Relaxed crystal structures

Li2Sr3GeTe2 (P-3m1), relaxed in r2SCAN+rVV10:
{"group": "P-3m1", "cell": {"a": 4.636, "c": 12.653}, "sites": [["Ge", "1a", 0, 0, 0], ["Sr", "2d", "1/3", "2/3", 0.1929], ["Te", "2d", "1/3", "2/3", 0.6548], ["Sr", "1b", 0, 0, 0.5], ["Li", "2d", "1/3", "2/3", 0.9589]]}

Ba2Sr2GeTe2 (Fdd2), relaxed in r2SCAN+rVV10:
{"group": "Fdd2", "cell": {"a": 14.359, "b": 13.893, "c": 10.302}, "sites": [["Ba", "16b", 0.0603, 0.1278, 0.294], ["Sr", "16b", 0.1259, 0.938, 0.7047], ["Ge", "8a", 0, 0, 0.9894], ["Te", "16b", 0.4349, 0.8233, 0.1285]]}

Ba3GeTe (Pnma), relaxed in r2SCAN+rVV10:
{"group": "Pnma", "cell": {"a": 9.094, "b": 11.883, "c": 8.292}, "sites": [["Ge", "4b", 0, 0, 0.5], ["Te", "4c", 0.0893, 0.25, 0.9626], ["Ba", "4c", 0.4276, 0.25, 0.1523], ["Ba", "8d", 0.31, 0.0696, 0.6832]]}
